Relaxed structures from a DFT study of Fe on Zr's site in ZrO2 (P21/c)

They can include metastable forms and reference structures, such as a clean host or a free molecule. Learned potentials proposed many of the starting structures, and made any amorphous part.

A periodic cell (FeO96Zr47, net moment 4 μB), relaxed in r2SCAN:
144
Lattice="-4.2817 -10.4501 -5.2588 4.2817 -10.4501 5.2588 -11.1779 5.2251 5.2588" pbc="T T T"
Zr -3.397 -10.293 -3.77
O -4.954 -9.111 -2.79
O -4.502 -11.778 -2.456
O -4.473 -6.568 -2.509
O -2.626 -14.802 -1.81
O -7.778 -9.554 -1.827
O -2.635 -9.585 -1.825
O -2.618 -4.348 -1.828
Zr -6.064 -10.672 -1.513
Zr -6.036 -5.435 -1.519
Zr -3.821 -13.286 -1.097
Zr -8.963 -8.053 -1.102
Zr -3.808 -8.073 -1.122
O -2.091 -17.434 -0.826
O -7.253 -12.172 -0.793
O -2.083 -12.198 -0.81
O -12.403 -6.958 -0.806
O -2.089 -6.961 -0.814
O -7.24 -6.945 -0.805
O -0.271 -19.848 -0.268
O -5.391 -14.418 -0.109
O -0.223 -14.424 -0.115
O -10.532 -9.179 -0.118
O -5.382 -9.177 -0.126
O -0.255 -9.183 -0.12
O -10.556 -3.962 -0.117
O -0.24 -3.995 -0.112
O -5.374 -3.942 -0.129
O -4.92 -11.725 0.145
O -10.064 -6.496 0.116
O -4.91 -6.488 0.124
O -3.059 -13.946 0.82
O -8.203 -8.722 0.809
O -3.054 -8.722 0.808
O -13.438 -3.499 0.792
O -8.213 -3.502 0.805
O -3.042 -3.485 0.78
Zr -1.351 -18.086 1.099
Zr -6.497 -12.844 1.115
Zr -1.336 -12.848 1.11
Zr -11.64 -7.629 1.1
Zr -6.486 -7.611 1.108
Zr -1.342 -7.609 1.103
Zr -11.682 -2.404 1.083
Zr -6.487 -2.394 1.096
Zr -1.315 -2.358 1.098
Zr -4.247 -15.459 1.532
Zr 0.894 -15.468 1.525
Zr -9.405 -10.23 1.528
Zr -4.253 -10.228 1.531
Zr 0.864 -10.216 1.494
Zr -9.413 -5.006 1.527
Zr -4.246 -4.983 1.509
Zr 0.9 -5.003 1.526
Zr -4.256 0.213 1.53
O -2.516 -16.572 1.813
O -7.684 -11.333 1.83
O -2.514 -11.324 1.82
O -12.806 -6.103 1.82
O -7.688 -6.116 1.833
O -2.526 -6.098 1.811
O -7.683 -0.878 1.807
O -2.54 -0.883 1.835
O -5.824 -14.337 2.514
O -0.662 -14.324 2.509
O -10.978 -9.109 2.517
O -5.823 -9.106 2.517
O -0.616 -9.101 2.529
O -10.992 -3.879 2.506
O -5.827 -3.88 2.498
O -0.663 -3.871 2.517
O -5.831 1.347 2.51
O -5.353 -17.016 2.738
O -10.502 -11.775 2.746
O -0.18 -11.776 2.745
O -10.518 -1.338 2.744
O -5.356 -1.34 2.741
O -5.353 -11.795 2.761
O -10.492 -6.573 2.754
O -5.354 -6.562 2.767
O -0.206 -6.567 2.753
O -8.637 -14.784 3.422
O -3.491 -14.798 3.435
O -3.486 -9.558 3.437
O 1.738 -9.612 3.442
O -8.656 -4.341 3.434
O -3.488 -4.322 3.417
O -8.659 0.889 3.437
O -8.644 -9.555 3.451
Zr -6.933 -15.907 3.731
Zr -12.075 -10.676 3.727
Zr -6.939 -10.687 3.749
Zr -1.773 -10.679 3.741
Zr -12.09 -5.45 3.722
Zr -6.932 -5.444 3.739
Zr -1.777 -5.436 3.726
Zr -12.077 -0.225 3.738
Zr -6.944 -0.203 3.726
Zr -9.891 -13.338 4.124
Zr -9.848 -2.828 4.146
Zr -4.693 -2.828 4.148
Zr -4.695 -13.29 4.159
Zr 0.534 -13.247 4.151
Zr -9.837 -8.055 4.162
Zr -4.694 -8.062 4.164
Zr 0.459 -8.036 4.176
Zr -9.884 2.433 4.197
O -8.14 -12.2 4.438
O -2.967 -12.182 4.444
O 2.273 -12.131 4.427
O -8.125 -1.731 4.43
O -8.133 -6.925 4.501
O -2.971 -6.941 4.455
O -1.115 -9.183 5.136
O -6.261 -3.959 5.115
O -6.279 -9.177 5.158
O -10.961 -11.768 5.373
O -5.806 -11.728 5.383
O -0.628 -11.717 5.371
O -10.938 -6.491 5.382
O -5.796 -6.509 5.433
O -0.618 -6.512 5.368
O -10.94 -1.286 5.381
O -5.79 -1.264 5.372
O -10.8 3.773 5.562
O -9.099 -8.685 6.102
O -3.931 -8.73 6.059
O 1.208 -8.721 6.056
O -9.1 -3.494 6.064
O -3.934 -3.506 6.057
O -9.044 1.679 6.06
Zr -7.367 -2.376 6.349
Zr -7.364 -7.617 6.402
Zr -2.22 -7.619 6.364
Zr -5.126 -10.229 6.798
Zr -5.146 -4.984 6.797
O -8.554 -11.323 7.063
O -3.434 -6.137 7.098
O -8.542 -6.039 7.112
O -8.561 -0.893 7.087
O -6.683 -3.824 7.709
O -6.688 -9.065 7.784
O -6.377 -6.45 8.131
Fe -7.945 -5.383 8.79

A periodic cell (FeO96Zr47, charge -1, net moment 5 μB), relaxed in r2SCAN:
144
Lattice="-4.2817 -10.4501 -5.2588 4.2817 -10.4501 5.2588 -11.1779 5.2251 5.2588" pbc="T T T"
Zr -3.399 -10.252 -3.759
O -4.962 -9.112 -2.746
O -4.489 -11.785 -2.487
O -4.471 -6.575 -2.513
O -2.63 -14.799 -1.811
O -7.786 -9.572 -1.809
O -2.632 -9.578 -1.815
O -2.625 -4.351 -1.817
Zr -6.06 -10.673 -1.517
Zr -6.04 -5.441 -1.529
Zr -3.82 -13.284 -1.102
Zr -8.969 -8.056 -1.1
Zr -3.811 -8.066 -1.109
O -2.088 -17.415 -0.816
O -7.25 -12.187 -0.805
O -2.089 -12.189 -0.813
O -12.388 -6.967 -0.817
O -7.237 -6.958 -0.813
O -2.086 -6.965 -0.816
O -0.256 -19.692 -0.137
O -5.393 -14.408 -0.117
O -0.239 -14.413 -0.117
O -10.54 -9.183 -0.117
O -5.392 -9.18 -0.114
O -0.242 -9.18 -0.12
O -10.544 -3.961 -0.118
O -0.242 -3.969 -0.118
O -5.378 -3.946 -0.123
O -4.922 -11.721 0.13
O -10.062 -6.495 0.118
O -4.91 -6.488 0.118
O -3.063 -13.939 0.817
O -8.215 -8.712 0.819
O -3.066 -8.715 0.818
O -13.385 -3.5 0.81
O -8.214 -3.492 0.815
O -3.049 -3.477 0.799
Zr -1.329 -18.096 1.091
Zr -6.503 -12.852 1.109
Zr -1.333 -12.841 1.106
Zr -11.65 -7.62 1.101
Zr -6.487 -7.613 1.104
Zr -1.333 -7.62 1.103
Zr -11.662 -2.397 1.092
Zr -6.485 -2.391 1.101
Zr -1.315 -2.359 1.089
Zr -4.242 -15.462 1.526
Zr 0.898 -15.459 1.523
Zr -9.41 -10.232 1.53
Zr -4.258 -10.231 1.532
Zr 0.917 -10.227 1.535
Zr -9.41 -5.006 1.527
Zr -4.242 -4.989 1.516
Zr 0.903 -4.997 1.522
Zr -4.254 0.22 1.53
O -2.512 -16.555 1.812
O -7.679 -11.325 1.818
O -2.528 -11.329 1.817
O -12.818 -6.098 1.816
O -7.678 -6.102 1.817
O -2.52 -6.096 1.807
O -7.679 -0.872 1.808
O -2.532 -0.875 1.83
O -5.821 -14.335 2.512
O -0.666 -14.328 2.51
O -10.981 -9.104 2.515
O -5.831 -9.104 2.516
O -0.676 -9.108 2.513
O -10.983 -3.88 2.509
O -5.826 -3.881 2.508
O -0.668 -3.874 2.511
O -5.83 1.349 2.512
O -5.344 -17.019 2.745
O -0.198 -11.79 2.747
O -5.348 -6.567 2.748
O -0.197 -6.573 2.745
O -10.507 -1.342 2.745
O -5.356 -1.344 2.748
O -10.504 -11.785 2.752
O -5.355 -11.797 2.755
O -10.496 -6.568 2.75
O -8.642 -14.796 3.443
O -3.493 -14.801 3.445
O -8.655 -9.572 3.45
O -3.503 -9.575 3.446
O 1.66 -9.576 3.442
O -8.654 -4.35 3.442
O -3.494 -4.34 3.433
O -8.663 0.886 3.441
Zr -6.929 -15.901 3.729
Zr -12.078 -10.675 3.733
Zr -6.939 -10.683 3.746
Zr -1.771 -10.67 3.734
Zr -12.083 -5.444 3.73
Zr -6.927 -5.449 3.735
Zr -1.768 -5.446 3.728
Zr -12.074 -0.22 3.735
Zr -6.943 -0.211 3.731
Zr -9.888 -13.33 4.15
Zr 0.48 -8.075 4.15
Zr -4.688 -13.286 4.157
Zr 0.514 -13.255 4.154
Zr -9.84 -8.055 4.162
Zr -4.698 -8.06 4.161
Zr -9.843 -2.831 4.153
Zr -4.694 -2.837 4.163
Zr -9.881 2.44 4.156
O -8.128 -12.196 4.443
O -2.961 -12.186 4.445
O 2.239 -12.147 4.435
O -2.964 -6.958 4.44
O -8.115 -1.736 4.436
O -8.116 -6.957 4.453
O -6.267 -9.188 5.148
O -1.115 -9.183 5.14
O -6.271 -3.962 5.137
O -10.942 -11.733 5.376
O -5.791 -11.726 5.38
O -0.629 -11.715 5.376
O -10.941 -6.495 5.379
O -5.789 -6.499 5.383
O -0.634 -6.491 5.375
O -10.937 -1.272 5.376
O -5.789 -1.269 5.38
O -10.865 3.881 5.455
O -9.098 -8.706 6.084
O -3.935 -8.715 6.068
O 1.205 -8.707 6.08
O -9.096 -3.478 6.067
O -3.944 -3.497 6.074
O -9.075 1.72 6.072
Zr -7.369 -7.593 6.397
Zr -2.211 -7.611 6.36
Zr -7.36 -2.395 6.371
Zr -5.13 -10.222 6.792
Zr -5.164 -5.014 6.816
O -8.551 -11.326 7.071
O -8.552 -6.085 7.075
O -3.403 -6.108 7.079
O -8.551 -0.878 7.078
O -6.709 -9.097 7.776
O -6.696 -3.854 7.758
O -6.243 -6.542 8.022
Fe -7.905 -5.433 8.936

A periodic cell (FeO96Zr47, charge -2, net moment 4 μB), relaxed in r2SCAN:
144
Lattice="-4.2817 -10.4501 -5.2588 4.2817 -10.4501 5.2588 -11.1779 5.2251 5.2588" pbc="T T T"
Zr -3.4 -10.247 -3.76
O -4.967 -9.115 -2.727
O -4.488 -11.784 -2.492
O -4.472 -6.584 -2.518
O -2.629 -14.792 -1.814
O -7.793 -9.578 -1.8
O -2.63 -9.58 -1.814
O -2.642 -4.384 -1.803
Zr -6.058 -10.673 -1.518
Zr -6.037 -5.438 -1.534
Zr -3.823 -13.281 -1.108
Zr -8.969 -8.055 -1.099
Zr -3.813 -8.069 -1.107
O -2.085 -17.404 -0.81
O -7.247 -12.191 -0.811
O -2.092 -12.184 -0.813
O -12.376 -6.973 -0.824
O -7.233 -6.964 -0.818
O -2.081 -6.98 -0.822
O -0.229 -19.625 -0.077
O -5.395 -14.398 -0.122
O -0.244 -14.406 -0.119
O -10.539 -9.185 -0.116
O -5.399 -9.182 -0.108
O -0.235 -9.182 -0.117
O -10.536 -3.962 -0.119
O -5.394 -3.955 -0.112
O -0.242 -3.972 -0.117
O -4.922 -11.718 0.127
O -10.058 -6.495 0.12
O -4.907 -6.493 0.11
O -3.066 -13.935 0.814
O -8.22 -8.705 0.826
O -3.076 -8.714 0.82
O -13.349 -3.514 0.81
O -8.22 -3.481 0.824
O -3.068 -3.488 0.835
Zr -1.318 -18.099 1.089
Zr -6.503 -12.853 1.106
Zr -1.329 -12.84 1.107
Zr -11.652 -7.618 1.1
Zr -6.486 -7.615 1.1
Zr -1.332 -7.625 1.104
Zr -11.653 -2.396 1.094
Zr -6.483 -2.392 1.101
Zr -1.331 -2.355 1.066
Zr -4.239 -15.46 1.524
Zr 0.901 -15.455 1.525
Zr -9.412 -10.231 1.534
Zr -4.259 -10.233 1.535
Zr -9.408 -5.006 1.528
Zr -4.251 -5 1.519
Zr 0.902 -4.994 1.52
Zr -4.253 0.226 1.527
Zr 0.943 -10.227 1.564
O -2.512 -16.543 1.812
O -7.676 -11.318 1.813
O -2.537 -11.334 1.817
O -12.813 -6.098 1.817
O -7.671 -6.092 1.805
O -2.521 -6.099 1.805
O -7.676 -0.864 1.804
O -2.534 -0.866 1.833
O -5.816 -14.331 2.512
O -0.672 -14.336 2.502
O -10.978 -9.095 2.515
O -5.835 -9.105 2.516
O -0.728 -9.108 2.503
O -10.978 -3.88 2.512
O -5.829 -3.882 2.513
O -0.67 -3.877 2.51
O -5.831 1.351 2.513
O -5.335 -17.021 2.75
O -0.206 -11.796 2.745
O -5.348 -6.574 2.734
O -0.195 -6.573 2.74
O -10.501 -1.345 2.746
O -10.501 -11.771 2.758
O -5.357 -11.797 2.754
O -10.491 -6.564 2.752
O -5.357 -1.345 2.75
O -8.635 -14.801 3.447
O 1.594 -9.554 3.431
O -8.655 -4.357 3.448
O -3.505 -4.358 3.448
O -8.665 0.886 3.441
O -3.495 -14.802 3.453
O -8.659 -9.58 3.454
O -3.513 -9.588 3.453
Zr -6.926 -15.9 3.726
Zr -12.079 -10.673 3.738
Zr -6.937 -10.681 3.746
Zr -1.765 -10.667 3.73
Zr -6.922 -5.45 3.732
Zr -12.077 -5.444 3.736
Zr -1.765 -5.445 3.726
Zr -12.075 -0.222 3.735
Zr -6.944 -0.21 3.729
Zr 0.48 -8.086 4.141
Zr -9.887 2.448 4.146
Zr -9.882 -13.33 4.157
Zr -4.685 -13.283 4.158
Zr 0.527 -13.251 4.171
Zr -9.839 -8.051 4.165
Zr -4.696 -8.059 4.158
Zr -9.84 -2.833 4.158
Zr -4.692 -2.84 4.164
O -8.12 -12.197 4.442
O -2.959 -12.19 4.443
O -8.101 -6.978 4.427
O -2.956 -6.972 4.428
O -8.109 -1.736 4.43
O 2.203 -12.212 4.465
O -6.262 -9.19 5.147
O -1.12 -9.183 5.145
O -6.271 -3.96 5.134
O -5.781 -6.49 5.347
O -10.932 -11.714 5.376
O -5.785 -11.723 5.379
O -0.637 -11.712 5.381
O -10.941 -6.5 5.377
O -0.646 -6.473 5.38
O -10.935 -1.272 5.374
O -5.785 -1.268 5.382
O -10.857 3.89 5.445
O -9.098 -8.707 6.087
O -3.939 -8.703 6.074
O 1.2 -8.696 6.093
O -9.088 -3.468 6.067
O -3.94 -3.488 6.074
O -9.071 1.72 6.071
Zr -7.359 -7.586 6.393
Zr -2.207 -7.606 6.357
Zr -7.353 -2.392 6.376
Zr -5.131 -10.218 6.794
Zr -5.163 -5.02 6.814
O -8.525 -6.082 7.027
O -8.547 -11.33 7.069
O -3.37 -6.081 7.06
O -8.548 -0.873 7.078
O -6.658 -3.826 7.746
O -6.726 -9.116 7.779
O -6.126 -6.601 7.942
Fe -7.832 -5.422 8.932
